Relaxed point defects in Ba2PdS2F2 (Cmcm)

Each is one defect in a periodic cell, named by the atoms that it adds and removes. Nearby atoms may have rearranged, and its site needn't be the most stable one. Unless it was free, the lattice is the bulk crystal's, which may come from another functional.

O in place of one F atom (Ba16F15OPd8S16, charge +1), loosely relaxed in r2SCAN+rVV10:
56
Lattice="-9.0322 -2.9926 5.875 9.0322 2.9926 5.875 0 11.9703 0" pbc="T T T"
S 1.175 1.24 1.383
S 1.573 7.117 1.446
S -1.54 1.099 1.468
S -1.426 7.136 1.456
F -4.473 2.989 2.915
F -4.399 6.002 2.931
Pd 0.075 5.956 2.91
Pd -0.014 11.885 2.923
F -4.542 8.998 3.149
Ba -6.264 -1.296 4.331
Ba 3.011 1.503 4.323
Ba -2.908 1.528 4.381
Ba 6.149 4.515 4.376
Ba -6.006 4.579 4.39
S -1.422 4.801 4.387
S 1.571 4.787 4.36
Ba -2.78 7.521 4.36
Ba 3.014 7.517 4.4
Ba 6.153 10.507 4.391
S -1.5 10.729 4.427
S 1.516 10.793 4.383
F -4.461 -0.081 5.787
F 4.555 2.934 5.83
Pd -8.966 2.987 5.849
Pd 0.082 5.969 5.844
F 4.581 5.957 5.845
Pd 8.958 14.879 5.835
F -4.455 3.011 5.851
F -4.474 6.18 5.86
F 4.576 8.969 5.876
Pd 0.021 11.929 5.853
F 4.502 11.913 5.866
O -6.285 -1.977 7.104
S -1.477 1.092 7.319
S 1.519 1.122 7.302
Ba -5.982 1.425 7.312
Ba 2.998 4.424 7.285
Ba -2.885 4.451 7.323
S -1.416 7.151 7.296
S 1.569 7.15 7.318
Ba 6.156 7.4 7.314
Ba -2.925 10.377 7.306
Ba -6.218 7.315 7.401
Ba 2.969 10.376 7.367
Ba 6.038 13.342 7.364
F -4.443 8.851 8.724
F -4.428 -0.02 8.782
F -4.448 2.973 8.779
F 4.517 2.972 8.792
F -4.484 5.969 8.771
Pd 0.073 5.996 8.783
Pd 0.022 11.927 8.785
S -1.42 4.816 10.246
S -1.508 10.697 10.191
S 1.573 4.852 10.257
S 1.532 10.844 10.317

O in place of one F atom (Ba16F15OPd8S16, atomic moments summing to 0.6 μB), loosely relaxed in r2SCAN+rVV10:
56
Lattice="-9.0322 -2.9926 5.875 9.0322 2.9926 5.875 0 11.9703 0" pbc="T T T"
Pd 0.01 0.147 0.027
S -1.511 1.195 1.476
S 1.48 1.233 1.514
S -1.523 7.114 1.452
S 1.465 7.114 1.451
F -4.459 -0.014 2.917
Pd -0.007 0.022 2.939
Pd -0.027 5.964 2.928
F 4.483 5.968 2.936
F 4.545 11.998 3.027
Ba -5.974 -1.485 4.45
Ba -2.931 1.591 4.396
Ba 2.951 1.578 4.415
Ba -6.119 4.496 4.414
Ba 6.083 4.568 4.386
S -1.529 4.819 4.399
S 1.477 4.813 4.402
Ba -3.032 7.545 4.426
Ba 2.899 7.539 4.367
Ba 6.095 10.483 4.41
S -1.493 10.819 4.385
S 1.496 10.831 4.385
Pd -0.003 0.01 5.849
O -4.56 8.954 5.84
F -4.487 0.084 5.857
F -4.552 2.965 5.875
F 4.603 2.969 5.864
F -4.535 5.882 5.872
Pd -0.023 5.969 5.87
F 4.483 5.961 5.853
Pd 9.013 8.934 5.865
F 4.493 8.957 5.851
F 4.528 11.963 5.869
Ba -3.008 10.342 7.247
S -1.513 1.172 7.313
S 1.497 1.194 7.302
Ba -6.114 1.406 7.347
Ba -2.95 4.398 7.332
Ba 2.933 4.382 7.341
S 1.485 7.106 7.342
Ba 6.046 7.411 7.346
Ba -5.976 7.497 7.314
Ba 2.91 10.393 7.282
S -1.51 7.11 7.359
Ba 6.122 13.369 7.362
F 4.457 11.927 8.707
F -4.467 -0.01 8.822
Pd 0.005 0.132 8.77
Pd -0.012 5.94 8.81
F -4.493 5.966 8.819
F 4.472 5.957 8.803
F 4.436 8.959 8.793
S -1.52 4.77 10.277
S 1.477 4.77 10.278
S -1.293 10.783 10.277
S 1.284 10.772 10.275

O in place of one F atom (Ba40F39OPd20S40, charge -1), relaxed in r2SCAN+rVV10:
140
Lattice="9.0322 2.9926 11.75 -9.0322 2.9926 11.75 0 -11.9703 11.75" pbc="T T T"
Pd -0.002 0 2.94
S -1.499 -1.175 4.416
S 1.507 -1.155 4.401
Pd 0.008 -0.003 5.875
S -1.489 -4.82 7.339
S 1.518 -4.833 7.341
Ba 2.933 -1.555 7.34
S -1.492 1.15 7.344
S 1.505 1.166 7.347
Ba -2.932 -1.553 7.358
Pd 0.01 -5.975 8.811
F -4.534 -0.024 8.802
Pd 0.01 -0.001 8.815
F 4.512 0.006 8.819
S -1.489 -7.138 10.281
S 1.506 -7.11 10.284
Ba -2.914 -4.424 10.278
Ba 2.937 -4.405 10.278
S -1.486 -1.159 10.285
S 1.519 -1.166 10.278
Ba -2.986 1.599 10.323
Ba 2.936 1.563 10.281
F -4.471 -0.117 11.748
Pd 0.006 -5.971 11.751
F -4.522 -3.032 11.756
F 4.544 -2.979 11.751
Pd 0.019 -0.014 11.755
F 4.513 0.001 11.753
S -1.503 -10.805 13.218
S 1.479 -10.798 13.236
Ba -2.916 -7.552 13.219
Ba 2.926 -7.529 13.206
S -1.5 -4.824 13.225
S 1.505 -4.805 13.216
Ba -2.908 -1.593 13.225
Ba 2.939 -1.559 13.221
S -1.472 1.117 13.24
S 1.517 1.156 13.225
Ba 6.116 1.433 13.219
Ba -5.931 1.53 13.153
F -4.491 -5.994 14.688
Pd 0.013 -5.975 14.684
F 4.508 -5.968 14.679
F -4.531 -3.004 14.69
F 4.547 -2.984 14.687
F -4.448 -0.007 14.699
Pd 0.026 -0.015 14.697
F 4.516 -0.002 14.689
F 4.533 2.989 14.683
F -4.498 3.03 14.8
Ba -6.094 -1.408 16.133
Ba -2.918 -10.416 16.152
Ba 2.93 -10.401 16.174
S -1.483 -7.133 16.151
S 1.516 -7.129 16.152
Ba -2.931 -4.423 16.161
Ba 2.945 -4.415 16.153
Ba 6.122 -1.426 16.16
S -1.478 -1.175 16.165
S 1.53 -1.178 16.172
Ba -2.901 1.564 16.176
Ba 2.941 1.555 16.157
F -4.515 -8.969 17.592
F 4.537 -8.971 17.634
F -4.5 -5.982 17.618
Pd 0.02 -5.966 17.617
F 4.516 -5.978 17.621
Pd -9.018 -2.991 17.625
F -4.529 -2.991 17.623
F 4.548 -2.991 17.624
F -4.5 -0.001 17.629
Pd 0.02 -0.017 17.631
F 4.516 -0.003 17.628
F 4.537 2.99 17.615
F -4.514 2.987 17.656
Ba -2.901 -7.546 19.071
Ba 2.941 -7.537 19.091
S -1.479 -4.808 19.082
S 1.529 -4.805 19.076
Ba -6.093 -4.573 19.115
Ba 6.122 -4.555 19.089
Ba -2.932 -1.559 19.086
Ba 2.945 -1.568 19.095
S 1.515 1.146 19.095
S -1.483 1.15 19.096
Ba -2.918 4.435 19.096
Ba 2.928 4.419 19.074
F -4.498 -9.012 20.447
F -4.447 -5.974 20.548
F 4.534 -8.97 20.566
Pd 0.025 -5.969 20.551
F 4.515 -5.979 20.559
F -4.53 -2.978 20.558
F 4.546 -2.998 20.562
F -4.491 0.012 20.559
Pd 0.012 -0.007 20.563
F 4.508 -0.014 20.568
Ba 6.116 -7.413 22.03
S -1.473 -7.101 22.007
S 1.516 -7.139 22.023
Ba -2.907 -4.389 22.024
Ba 2.937 -4.423 22.027
S -1.5 -1.158 22.022
S 1.505 -1.176 22.031
Ba 2.924 1.546 22.042
Ba -2.916 1.57 22.029
S -1.504 4.826 22.031
S 1.477 4.82 22.011
Ba -5.93 -7.511 22.095
Pd -9.028 -8.974 23.499
O -4.465 -8.976 23.499
F 4.535 -8.975 23.5
Pd 0.017 -5.971 23.493
F 4.512 -5.983 23.496
F -4.47 -5.866 23.499
F 4.543 -3.004 23.498
F -4.521 -2.95 23.492
Pd 0.005 -0.01 23.497
Ba -2.984 -7.581 24.925
Ba 2.935 -7.545 24.967
S -1.487 -4.824 24.963
S 1.517 -4.815 24.969
Ba -2.914 -1.558 24.97
Ba 2.936 -1.577 24.97
S 1.506 1.127 24.964
S -1.489 1.156 24.967
F -4.533 -5.959 26.445
Pd 0.009 -5.98 26.433
F 4.511 -5.987 26.429
Pd 0.009 -0.007 26.437
S -1.492 -7.131 27.906
S 1.504 -7.149 27.902
Ba -2.933 -4.428 27.89
Ba 2.932 -4.427 27.908
S -1.489 -1.162 27.911
S 1.517 -1.149 27.908
Pd 0.007 -5.977 29.373
S -1.501 -4.803 30.831
S 1.506 -4.825 30.847
Pd -0.005 -5.978 32.308
